Relaxed structures from a DFT study of an O vacancy holding one H in amorphous Ga-Zn oxide (Ga:Zn = 1:1)

They can include metastable forms and reference structures, such as a clean host or a free molecule. Learned potentials proposed many of the starting structures, and made any amorphous part.

A periodic cell (Ga36HO89Zn36, charge +1), relaxed in r2SCAN:
162
Lattice="12.6413 0 0 0 12.6413 0 0 0 12.6413" pbc="T T T"
Zn 9.732 11.305 0.003
O 11.292 1.371 0.142
O 7.981 12.037 0.193
Ga 10.452 2.928 0.377
O 5.626 9.776 0.385
O 3.885 2.59 0.524
Zn 8.885 7.822 0.503
O 11.486 4.438 0.724
Ga 4.218 10.921 0.871
O 8.925 5.587 1.008
O 6.379 4.42 1.134
Ga 11.534 9.278 1.09
Zn 7.65 0.985 1.242
Zn 12.231 0.244 1.337
Zn 2.61 1.175 1.334
O 2.353 7.584 1.252
O 11.079 11.12 1.416
O 10.83 7.578 1.514
O 1.342 12.286 1.515
O 9.075 2.725 1.646
Ga 5.32 2.98 1.626
Zn 6.291 8.2 1.609
Zn 7.237 10.846 1.589
O 8.037 9.054 1.832
Ga 10.834 5.809 1.957
Ga 8.02 4.359 2.094
O 5.513 11.709 2.089
O 1.428 2.522 2.43
O 0.364 9.314 2.41
O 3.311 10.286 2.484
Ga 1.547 10.813 2.536
O 6.626 1.976 2.554
Zn 0.922 7.389 2.721
Zn 3.529 8.315 2.673
O 12.602 5.717 2.775
O 8.486 12.053 2.828
O 3.568 0.928 3.084
Zn 10.141 2.057 3.125
Ga 0.58 4.024 3.056
O 5.307 7.744 3.12
Ga 10.264 11.616 3.052
O 11.326 0.518 3.19
O 4.414 3.51 3.276
O 9.837 4.941 3.293
Zn 8.883 8.952 3.535
Ga 4.676 12.247 3.603
O 7.183 4.782 3.695
Ga 2.812 2.515 3.758
O 11.762 3.125 3.977
O 10.468 10.075 3.983
O 2.446 7.391 4.108
Ga 7.079 1.742 4.279
O 1.985 4.22 4.323
O 1.027 11.184 4.317
Zn 12.33 9.738 4.385
Ga 5.605 4.247 4.492
O 9.458 7.436 4.518
O 7.2 9.585 4.505
Zn 7.603 11.403 4.457
Zn 12.549 1.354 4.598
O 8.895 1.786 4.584
Zn 8.343 5.884 4.738
Ga 6.024 8.238 4.746
O 6.197 0.135 4.759
Ga 10.679 4.379 4.821
Ga 2.911 5.704 4.805
O 1.873 1.462 5.185
O 12.372 8.011 5.239
O 3.867 11.725 5.282
O 4.653 5.535 5.364
O 6.302 2.846 5.527
Ga 2.046 12.197 5.457
O 7 6.981 5.796
Ga 10.617 7.974 5.774
O 8.937 11.76 5.804
Ga 9.629 0.814 5.987
O 9.165 4.388 6.034
Zn 2.613 8.195 5.968
O 4.679 8.403 6.023
O 11.433 0.906 6.121
O 11.604 5.272 6.122
Zn 5.275 0.222 6.421
O 2.196 6.24 6.476
Zn 0.304 6.596 6.484
Zn 4.328 10.194 6.624
Zn 7.746 3.131 6.875
O 10.704 9.538 6.867
Zn 5.363 6.572 6.994
O 2.476 9.759 7.042
Ga 9.148 10.536 7.126
Zn 2.496 1.962 7.155
O 9.791 7.011 7.241
O 1.397 12.377 7.178
Ga 8.022 7.521 7.302
O 8.754 1.553 7.412
O 3.521 3.603 7.373
Ga 10.22 5.201 7.426
O 7.819 9.307 7.56
Zn 12.357 0.931 7.779
O 4.297 1.049 7.801
Ga 2.872 5.188 7.891
O 5.428 11.192 7.866
O 0.073 7.49 8.176
O 0.992 2.23 8.302
H 11.653 4.25 8.28
Ga 11.752 9.015 8.34
Ga 1.724 10.909 8.259
O 6.618 3.563 8.397
O 6.97 6.551 8.424
O 4.142 6.365 8.488
Zn 4.838 2.887 8.644
O 9.202 11.513 8.649
O 9.307 4.589 8.912
Zn 6.443 9.8 8.854
Ga 9.241 0.673 8.972
O 0.189 10.351 9.017
Ga 0.384 3.727 9.057
Ga 4.492 12.315 9.057
Ga 7.462 4.973 9.159
O 1.584 5.09 9.184
O 10.963 1.401 9.263
O 2.903 11.542 9.584
Zn 10.427 3.252 9.824
Zn 0.931 6.884 9.776
O 10.634 8.854 9.758
O 5.301 8.574 10.05
Ga 4.122 7.155 10.145
Zn 9.397 10.27 10.209
O 8.153 1.103 10.332
O 5.429 0.036 10.542
O 4.164 2.601 10.456
O 7.421 10.178 10.572
O 12.217 3.516 10.711
O 2.43 7.587 10.796
Zn 12.288 10.674 10.9
Zn 11.693 0.724 10.981
O 7.287 4.739 10.999
O 10.612 11.671 10.989
Zn 7.22 12.182 11.053
Zn 7.538 2.683 11.21
O 12.28 6.505 11.215
O 0.69 12.323 11.246
O 9.449 6.878 11.336
Ga 11.005 7.897 11.305
Ga 2.395 11.805 11.419
O 4.33 5.801 11.491
Ga 6.329 8.968 11.524
O 9.466 3.476 11.556
Zn 3.267 3.813 11.592
Ga 4.78 1.389 11.754
Ga 8.928 5.259 11.806
Ga 0.003 4.844 11.932
O 12.551 9.121 12.106
Zn 6.042 5.636 12.328
Zn 1.797 8.743 12.322
O 2.876 10.288 12.322
O 1.764 4.686 12.357
O 10.015 9.277 12.378
O 3.65 0.04 12.549
O 6.399 1.879 12.54
Zn 2.731 6.316 12.549
O 6.827 7.447 12.5

A periodic cell (Ga36HO89Zn36, charge +1), relaxed in HSE06:
162
Lattice="12.6413 0 0 0 12.6413 0 0 0 12.6413" pbc="T T T"
Zn 9.737 11.302 0.016
O 11.297 1.382 0.153
O 7.984 12.04 0.2
Ga 10.453 2.935 0.369
O 5.622 9.778 0.383
O 3.895 2.579 0.53
Zn 8.895 7.824 0.505
O 11.483 4.442 0.718
Ga 4.21 10.913 0.871
O 8.927 5.574 1.005
O 6.372 4.414 1.121
Ga 11.538 9.275 1.087
Zn 7.639 0.997 1.228
O 2.357 7.575 1.236
Zn 2.612 1.163 1.34
Zn 12.222 0.245 1.356
O 11.078 11.113 1.431
O 10.843 7.57 1.503
O 1.335 12.283 1.525
O 9.082 2.736 1.646
Ga 5.312 2.987 1.634
Zn 6.301 8.215 1.607
Zn 7.234 10.854 1.595
O 8.044 9.06 1.83
Ga 10.841 5.806 1.955
Ga 8.008 4.356 2.074
O 5.495 11.695 2.099
O 1.431 2.53 2.433
O 0.361 9.309 2.41
O 3.295 10.267 2.461
Ga 1.544 10.807 2.535
O 6.623 1.981 2.552
Zn 0.936 7.376 2.692
Zn 3.527 8.303 2.668
O 12.61 5.706 2.765
O 8.488 12.041 2.839
O 3.572 0.936 3.091
Zn 10.133 2.063 3.136
Ga 0.582 4.021 3.065
O 5.31 7.749 3.111
Ga 10.263 11.616 3.059
O 11.315 0.52 3.198
O 4.415 3.512 3.279
O 9.854 4.963 3.306
Zn 8.872 8.974 3.544
Ga 4.686 12.266 3.608
O 7.181 4.794 3.669
Ga 2.808 2.517 3.756
O 11.761 3.134 3.985
O 10.468 10.088 4.002
O 2.444 7.379 4.101
Ga 7.077 1.75 4.276
O 1.99 4.218 4.321
O 1.04 11.174 4.316
Zn 12.333 9.729 4.377
Ga 5.611 4.259 4.479
O 9.445 7.459 4.527
O 7.174 9.601 4.488
Zn 7.606 11.416 4.476
Zn 12.538 1.364 4.614
O 8.889 1.775 4.589
Zn 8.347 5.89 4.718
Ga 6.018 8.243 4.735
O 6.194 0.15 4.762
Ga 10.688 4.393 4.827
Ga 2.907 5.702 4.804
O 1.874 1.458 5.183
O 12.357 8.015 5.263
O 3.869 11.726 5.275
O 4.647 5.529 5.355
O 6.318 2.87 5.511
Ga 2.048 12.196 5.45
O 6.995 6.99 5.779
Ga 10.603 8 5.775
O 8.931 11.764 5.828
Ga 9.626 0.815 5.994
O 9.159 4.398 6.019
Zn 2.62 8.183 5.97
O 4.678 8.405 6.012
O 11.424 0.909 6.13
O 11.602 5.248 6.159
Zn 5.275 0.192 6.434
O 2.187 6.236 6.47
Zn 0.29 6.595 6.501
Zn 4.316 10.19 6.622
Zn 7.744 3.126 6.879
O 10.692 9.54 6.887
Zn 5.356 6.573 6.983
O 2.476 9.748 7.048
Ga 9.144 10.54 7.142
Zn 2.503 1.967 7.16
O 9.774 7.022 7.228
O 1.395 12.36 7.165
Ga 8.008 7.529 7.282
O 8.76 1.553 7.418
O 3.52 3.61 7.388
Ga 10.188 5.217 7.41
O 7.813 9.311 7.557
Zn 12.359 0.927 7.785
O 4.302 1.047 7.803
Ga 2.866 5.194 7.888
O 5.415 11.19 7.868
O 0.066 7.496 8.186
O 1.005 2.211 8.313
H 11.642 4.167 8.289
Ga 11.751 9.016 8.346
Ga 1.724 10.904 8.253
O 6.626 3.568 8.406
O 6.969 6.544 8.398
O 4.13 6.374 8.481
Zn 4.841 2.887 8.65
O 9.2 11.515 8.659
O 9.31 4.605 8.901
Zn 6.445 9.805 8.863
Ga 9.246 0.673 8.978
O 0.191 10.349 9.009
Ga 0.392 3.705 9.062
Ga 4.486 12.318 9.06
Ga 7.467 4.982 9.153
O 1.566 5.086 9.159
O 10.962 1.395 9.273
O 2.899 11.546 9.577
Zn 10.453 3.267 9.806
Zn 0.927 6.872 9.78
O 10.648 8.855 9.772
Ga 4.123 7.154 10.139
O 5.307 8.565 10.056
Zn 9.402 10.266 10.216
O 8.146 1.102 10.32
O 5.42 0.027 10.544
O 4.169 2.594 10.464
O 7.42 10.177 10.579
O 12.235 3.512 10.72
O 2.435 7.58 10.792
Zn 12.284 10.672 10.894
Zn 11.696 0.719 10.996
O 7.306 4.751 10.99
O 10.608 11.668 11.001
Zn 7.218 12.189 11.059
Zn 7.544 2.687 11.195
O 12.285 6.5 11.225
O 0.695 12.314 11.241
O 9.466 6.875 11.348
Ga 11.015 7.895 11.314
Ga 2.399 11.805 11.411
O 9.477 3.482 11.544
O 4.34 5.803 11.481
Ga 6.326 8.971 11.527
Zn 3.277 3.801 11.609
Ga 4.782 1.383 11.756
Ga 8.94 5.259 11.805
Ga 0.009 4.84 11.935
O 12.554 9.121 12.109
Zn 6.054 5.643 12.314
Zn 1.805 8.746 12.315
O 2.882 10.291 12.307
O 1.767 4.683 12.354
O 10.027 9.276 12.384
O 3.646 0.038 12.545
O 6.405 1.876 12.521
Zn 2.733 6.312 12.527
O 6.832 7.455 12.498

A periodic cell (Ga36HO89Zn36, net moment 1 μB), relaxed in r2SCAN:
162
Lattice="12.6413 0 0 0 12.6413 0 0 0 12.6413" pbc="T T T"
O 11.294 1.424 0.078
Zn 2.747 6.317 0.05
O 7.937 11.986 0.149
Ga 10.423 2.954 0.358
O 5.617 9.791 0.36
O 3.878 2.597 0.53
Zn 8.863 7.804 0.526
O 11.434 4.491 0.689
Ga 4.202 10.927 0.877
O 8.878 5.59 0.992
O 6.332 4.413 1.123
Ga 11.524 9.307 1.091
Zn 12.218 0.284 1.265
Zn 7.612 0.931 1.261
O 2.37 7.635 1.315
O 11.051 11.184 1.324
Zn 2.606 1.21 1.367
O 10.802 7.6 1.516
O 1.326 12.341 1.506
O 9.056 2.742 1.625
Zn 6.265 8.206 1.621
Zn 7.216 10.805 1.561
Ga 5.28 2.994 1.669
O 8.036 9.033 1.868
Ga 10.834 5.831 1.958
Ga 7.974 4.344 2.058
O 5.506 11.706 2.088
O 0.324 9.394 2.401
O 1.442 2.579 2.477
O 3.286 10.381 2.54
Ga 1.499 10.868 2.545
O 6.61 1.997 2.551
O 8.415 12.14 2.749
O 12.597 5.762 2.764
Zn 3.483 8.357 2.785
Ga 10.206 11.744 2.921
O 11.282 0.632 3.1
O 3.58 0.961 3.106
Ga 0.63 4.104 3.119
Zn 0.788 7.515 3.074
Zn 10.123 2.211 3.167
O 5.314 7.876 3.186
O 4.432 3.544 3.315
O 9.851 4.894 3.265
Zn 8.977 8.935 3.567
Ga 4.602 12.19 3.591
O 7.185 4.831 3.666
Ga 2.832 2.564 3.802
O 10.411 10.237 3.881
O 11.816 3.189 4.053
O 2.436 7.45 4.185
Ga 7.02 1.732 4.287
O 0.929 11.361 4.295
O 2.037 4.289 4.356
Zn 7.598 11.431 4.397
Zn 12.558 1.351 4.527
Ga 5.62 4.32 4.524
O 9.674 7.409 4.466
Zn 12.18 9.979 4.468
O 8.853 1.776 4.563
Zn 8.433 5.929 4.619
O 7.352 9.592 4.551
O 6.144 0.112 4.756
Ga 10.757 4.496 4.818
Ga 6.133 8.28 4.796
Ga 2.894 5.826 4.901
O 12.595 8.22 5.087
O 1.885 1.503 5.197
O 3.802 11.648 5.275
O 4.644 5.559 5.449
O 6.338 2.906 5.52
Ga 2.026 12.243 5.465
O 7.149 6.947 5.716
Ga 10.952 7.604 5.739
O 11.649 5.743 5.811
O 8.937 11.76 5.752
Ga 9.634 0.805 5.939
O 11.445 0.889 6.065
O 9.308 4.368 6.056
O 4.991 8.416 6.216
Zn 1.516 8.108 6.295
Zn 5.235 0.005 6.443
O 2.062 6.154 6.551
Zn 4.091 9.996 6.577
O 10.788 9.431 6.726
Zn 7.787 3.13 6.86
Zn 5.383 6.648 7.037
Ga 9.235 10.462 6.988
O 2.271 9.719 7.054
Zn 2.49 1.916 7.174
Ga 8.097 7.504 7.242
O 1.409 12.441 7.199
Zn 0.249 5.683 7.313
O 9.859 6.987 7.288
O 8.79 1.552 7.378
O 3.527 3.546 7.449
Ga 10.177 5.187 7.521
O 7.91 9.283 7.57
Zn 12.302 1.066 7.748
O 4.298 0.979 7.798
O 5.282 11.07 7.84
Ga 2.941 5.169 7.891
O 0.207 7.576 8.039
H 11.589 4.604 8.081
O 0.931 2.376 8.214
Ga 11.719 9.014 8.286
Ga 1.654 10.952 8.275
O 6.626 3.534 8.372
O 7 6.545 8.362
O 9.339 11.493 8.502
Zn 4.885 2.794 8.635
O 4.176 6.308 8.565
Zn 6.399 9.702 8.745
Ga 9.257 0.638 8.919
O 9.225 4.539 8.963
O 1.396 5.139 8.957
O 0.116 10.367 9.004
Ga 4.452 12.239 9.061
O 10.955 1.424 9.245
Ga 7.4 4.965 9.158
O 2.836 11.539 9.614
Ga 1.172 3.379 9.7
O 10.61 8.821 9.705
Zn 10.513 3.299 9.783
Zn 0.942 6.959 9.784
O 5.29 8.539 10.045
Zn 9.361 10.268 10.062
Ga 4.09 7.143 10.198
O 8.134 1.041 10.26
O 4.255 2.595 10.475
O 7.406 10.152 10.485
O 5.392 12.613 10.541
O 12.23 3.615 10.66
O 2.41 7.625 10.812
Zn 12.256 10.665 10.892
O 10.562 11.648 10.923
Zn 11.625 0.694 10.953
O 7.239 4.731 11
Zn 7.195 12.143 11.01
O 12.238 6.554 11.144
Zn 7.561 2.635 11.17
O 9.415 6.875 11.335
Ga 10.953 7.923 11.293
O 0.645 12.326 11.258
O 9.456 3.474 11.516
O 4.274 5.796 11.546
Ga 6.326 8.974 11.499
Ga 2.353 11.813 11.458
Zn 3.199 3.758 11.579
Ga 4.802 1.358 11.763
Ga 8.892 5.25 11.783
Ga 12.595 4.928 11.928
O 12.533 9.135 12.102
Zn 6.012 5.636 12.323
O 1.719 4.744 12.361
Zn 1.773 8.728 12.407
O 9.994 9.262 12.374
O 2.832 10.3 12.366
O 6.433 1.83 12.512
O 6.792 7.456 12.508
O 3.635 0.048 12.562
Zn 9.673 11.252 12.565

A periodic cell (Ga36HO89Zn36, net moment 1 μB), relaxed in HSE06:
162
Lattice="12.6413 0 0 0 12.6413 0 0 0 12.6413" pbc="T T T"
O 11.3 1.436 0.09
O 7.94 11.983 0.163
Ga 10.411 2.955 0.355
O 5.62 9.79 0.369
O 3.89 2.588 0.544
Zn 8.879 7.802 0.526
O 11.418 4.488 0.671
Ga 4.2 10.917 0.88
O 8.876 5.588 0.986
O 6.334 4.407 1.121
Ga 11.528 9.309 1.081
Zn 12.215 0.287 1.284
Zn 7.597 0.928 1.265
O 2.359 7.623 1.276
O 11.055 11.181 1.338
Zn 2.612 1.199 1.378
O 10.832 7.585 1.487
O 1.325 12.332 1.501
O 9.059 2.756 1.635
Zn 6.295 8.21 1.622
Zn 7.22 10.805 1.573
Ga 5.279 3.002 1.682
Ga 10.843 5.825 1.947
O 8.056 9.032 1.869
Ga 7.974 4.355 2.052
O 5.494 11.686 2.11
O 0.328 9.38 2.387
O 1.449 2.582 2.477
O 3.27 10.332 2.492
Ga 1.507 10.857 2.531
O 6.596 1.987 2.559
O 12.611 5.736 2.723
Zn 0.904 7.454 2.833
Zn 3.51 8.346 2.775
O 8.427 12.131 2.76
Ga 10.215 11.739 2.934
O 11.28 0.63 3.11
O 3.587 0.971 3.118
Ga 0.632 4.092 3.126
Zn 10.117 2.203 3.175
O 5.333 7.858 3.173
O 4.433 3.548 3.321
O 9.862 4.914 3.262
Zn 8.981 8.952 3.586
Ga 4.643 12.238 3.61
O 7.185 4.839 3.656
Ga 2.828 2.569 3.8
O 10.429 10.241 3.893
O 11.81 3.199 4.054
O 2.424 7.404 4.098
Ga 7.025 1.754 4.292
O 0.958 11.338 4.279
O 2.034 4.282 4.359
Zn 12.217 9.923 4.412
Zn 7.611 11.446 4.417
Zn 12.546 1.364 4.548
Ga 5.619 4.337 4.518
O 9.668 7.42 4.483
O 7.329 9.608 4.522
O 8.851 1.765 4.57
Zn 8.432 5.932 4.627
O 6.156 0.135 4.774
Ga 10.755 4.509 4.814
Ga 6.135 8.284 4.783
Ga 2.878 5.832 4.888
O 1.883 1.497 5.187
O 12.584 8.246 5.199
O 3.815 11.656 5.263
O 4.627 5.556 5.442
Ga 2.035 12.24 5.444
O 6.349 2.933 5.511
O 7.145 6.96 5.71
O 11.628 5.743 5.826
Ga 10.937 7.619 5.76
O 8.937 11.758 5.778
Ga 9.624 0.803 5.951
O 9.305 4.371 6.043
O 11.43 0.901 6.074
O 4.98 8.42 6.184
Zn 1.482 8.121 6.375
O 2.062 6.168 6.542
Zn 5.236 12.635 6.459
Zn 4.098 9.997 6.585
O 10.741 9.425 6.776
Zn 7.777 3.127 6.878
Zn 5.368 6.661 7.019
Ga 9.217 10.464 7.019
O 2.297 9.712 7.098
Zn 2.483 1.911 7.174
Ga 8.083 7.508 7.241
O 1.421 12.433 7.176
Zn 0.245 5.698 7.305
O 9.837 6.981 7.292
O 8.78 1.545 7.385
O 3.51 3.548 7.466
Ga 10.165 5.187 7.507
O 7.884 9.283 7.568
O 4.3 0.981 7.804
Zn 12.283 1.07 7.757
Ga 2.934 5.177 7.877
O 5.277 11.077 7.852
H 11.572 4.592 8.081
O 0.197 7.577 8.076
O 0.923 2.365 8.209
O 6.988 6.538 8.348
Ga 11.714 9.021 8.297
Ga 1.657 10.966 8.274
O 6.616 3.538 8.386
O 9.304 11.494 8.528
Zn 4.872 2.799 8.647
O 4.159 6.322 8.551
Zn 6.401 9.716 8.767
Ga 9.244 0.638 8.929
O 9.213 4.531 8.943
O 1.39 5.138 8.938
O 0.113 10.381 8.988
Ga 4.448 12.251 9.068
Ga 7.397 4.97 9.154
O 10.938 1.418 9.256
O 2.829 11.565 9.611
Ga 1.159 3.384 9.679
O 10.629 8.829 9.731
Zn 10.506 3.303 9.776
Zn 0.941 6.939 9.798
O 5.293 8.538 10.057
Zn 9.363 10.261 10.08
Ga 4.103 7.14 10.187
O 8.119 1.044 10.259
O 4.253 2.578 10.488
O 7.404 10.151 10.504
O 12.225 3.624 10.644
O 5.384 12.602 10.552
O 2.422 7.605 10.813
Zn 12.25 10.671 10.878
O 10.555 11.65 10.936
Zn 11.622 0.691 10.968
O 7.25 4.744 10.994
Zn 7.192 12.15 11.026
Zn 7.555 2.64 11.168
O 12.255 6.556 11.175
O 9.437 6.868 11.338
Ga 10.966 7.918 11.307
O 0.649 12.325 11.25
O 9.451 3.476 11.515
O 4.294 5.803 11.533
Ga 6.324 8.975 11.509
Ga 2.357 11.824 11.456
Zn 3.205 3.737 11.601
Ga 4.805 1.35 11.772
Ga 8.896 5.252 11.782
Ga 12.592 4.914 11.927
O 12.538 9.146 12.098
Zn 6.024 5.639 12.321
O 2.853 10.306 12.334
O 1.713 4.73 12.351
Zn 1.783 8.749 12.372
O 10.006 9.262 12.381
O 6.436 1.822 12.508
O 6.802 7.461 12.504
O 3.635 0.046 12.568
Zn 2.733 6.313 12.628
Zn 9.681 11.254 12.582

A periodic cell (Ga36HO89Zn36, charge -1), relaxed in r2SCAN:
162
Lattice="12.6413 0 0 0 12.6413 0 0 0 12.6413" pbc="T T T"
O 6.398 1.763 0.012
O 11.296 1.441 0.144
O 7.964 11.978 0.162
O 5.58 9.776 0.344
O 3.854 2.57 0.375
Ga 10.37 2.947 0.407
Zn 8.812 7.918 0.444
O 1.427 4.979 0.488
O 11.372 4.503 0.784
Ga 4.14 10.873 0.878
O 8.796 5.544 1.016
O 6.257 4.381 1.055
Ga 11.524 9.339 1.068
O 2.613 7.62 1.194
Zn 7.698 0.942 1.304
Zn 2.553 1.17 1.289
Zn 12.192 0.393 1.438
O 11.049 11.193 1.37
Ga 5.285 2.877 1.548
O 10.755 7.632 1.456
O 1.257 12.305 1.55
Zn 6.221 8.202 1.605
Zn 7.202 10.815 1.566
O 9.047 2.732 1.704
O 8.005 9.027 1.85
Ga 10.582 5.877 1.859
Ga 7.85 4.253 2.016
O 5.472 11.677 2.058
O 1.478 2.598 2.247
Ga 1.108 4.417 2.25
O 0.35 9.32 2.293
O 3.221 10.371 2.525
O 6.642 2.024 2.574
Ga 1.417 10.826 2.582
Zn 3.447 8.363 2.765
O 8.4 12.117 2.761
O 12.529 5.781 2.897
Ga 10.199 11.763 2.97
O 3.515 0.922 3.06
O 11.223 0.652 3.21
O 4.433 3.457 3.213
O 5.282 7.859 3.171
O 9.953 4.957 3.339
Zn 0.604 7.633 3.287
Zn 10.131 2.427 3.352
O 7.182 4.796 3.636
Zn 8.959 8.939 3.558
Ga 4.61 12.209 3.557
Ga 2.756 2.583 3.677
O 2.088 4.463 3.896
O 10.411 10.236 3.908
O 11.803 3.123 4.079
O 2.376 7.529 4.207
Ga 6.998 1.738 4.316
Ga 11.557 4.874 4.28
Ga 5.587 4.277 4.431
O 0.898 11.303 4.361
Zn 7.624 11.445 4.442
O 9.645 7.432 4.482
O 7.317 9.612 4.498
Zn 12.516 1.447 4.634
O 8.814 1.768 4.622
O 6.139 0.102 4.746
Zn 8.553 5.748 4.682
Ga 2.884 5.856 4.787
Ga 6.141 8.263 4.755
Zn 12.03 10.161 4.885
O 1.845 1.574 5.106
O 12.55 8.29 5.124
O 3.816 11.642 5.224
Ga 2.066 12.328 5.346
O 4.605 5.511 5.378
O 6.24 2.891 5.522
O 7.149 6.93 5.649
Ga 10.913 7.627 5.749
O 11.629 5.789 5.832
O 8.968 11.789 5.792
Ga 9.629 0.856 6.004
O 11.45 0.912 6.22
O 8.978 4.525 6.184
O 4.985 8.393 6.174
Zn 1.536 8.058 6.285
O 2.015 6.037 6.448
Zn 5.234 12.596 6.434
Zn 4.069 9.968 6.523
O 10.857 9.578 6.733
Zn 7.744 3.184 6.814
Zn 5.41 6.609 6.957
Ga 8.124 7.49 7.143
O 2.269 9.672 7.056
Ga 9.241 10.529 7.073
O 1.663 12.489 7.133
Zn 0.212 5.647 7.35
O 9.912 7.046 7.295
O 8.755 1.594 7.423
Zn 2.482 1.739 7.384
Ga 10.149 5.162 7.4
O 3.489 3.425 7.471
O 7.95 9.275 7.525
Ga 2.916 5.088 7.806
O 5.297 10.993 7.818
O 4.421 0.924 7.864
Zn 12.156 1.409 7.882
H 11.562 4.468 7.922
O 0.228 7.574 8.028
Ga 1.693 10.988 8.213
O 7.019 6.59 8.316
Ga 11.769 9.034 8.287
O 6.717 3.568 8.417
Zn 4.992 2.77 8.517
O 4.157 6.248 8.46
O 1.028 2.229 8.571
O 9.243 11.554 8.593
Zn 6.429 9.616 8.711
O 1.382 5.109 8.893
Ga 9.174 0.729 8.998
O 0.149 10.418 8.962
O 9.363 4.738 9.056
Ga 7.517 5.035 9.116
Ga 4.526 12.144 9.081
O 10.853 1.548 9.377
O 2.858 11.527 9.584
O 10.64 8.845 9.693
Zn 0.94 6.893 9.761
Ga 1.405 3.425 9.938
Zn 10.597 3.458 9.893
O 5.257 8.471 10.006
Ga 4.077 7.052 10.108
Zn 9.376 10.279 10.132
O 7.969 1.085 10.282
O 4.957 2.574 10.482
O 7.389 10.093 10.474
O 5.354 12.398 10.654
O 12.361 3.676 10.777
O 2.419 7.487 10.818
Zn 7.039 2.674 10.929
Zn 12.274 10.697 10.864
O 10.59 11.698 10.925
Zn 11.658 0.747 11.007
O 7.238 4.776 10.958
Zn 7.221 12.094 11.03
O 12.243 6.55 11.148
O 0.663 12.349 11.22
Zn 3.446 3.628 11.261
Ga 10.976 7.945 11.289
O 4.265 5.634 11.428
O 9.436 6.894 11.429
Ga 2.345 11.767 11.412
Ga 6.251 8.962 11.474
O 9.502 3.52 11.55
Ga 4.837 1.217 11.814
Ga 8.876 5.239 11.777
Ga 12.549 4.984 12.058
O 12.534 9.135 12.062
Zn 5.999 5.635 12.278
O 9.993 9.334 12.312
O 2.812 10.254 12.309
Zn 1.77 8.665 12.43
O 6.737 7.448 12.483
O 3.574 0.003 12.574
Zn 2.843 6.217 12.626
Zn 9.731 11.344 12.591
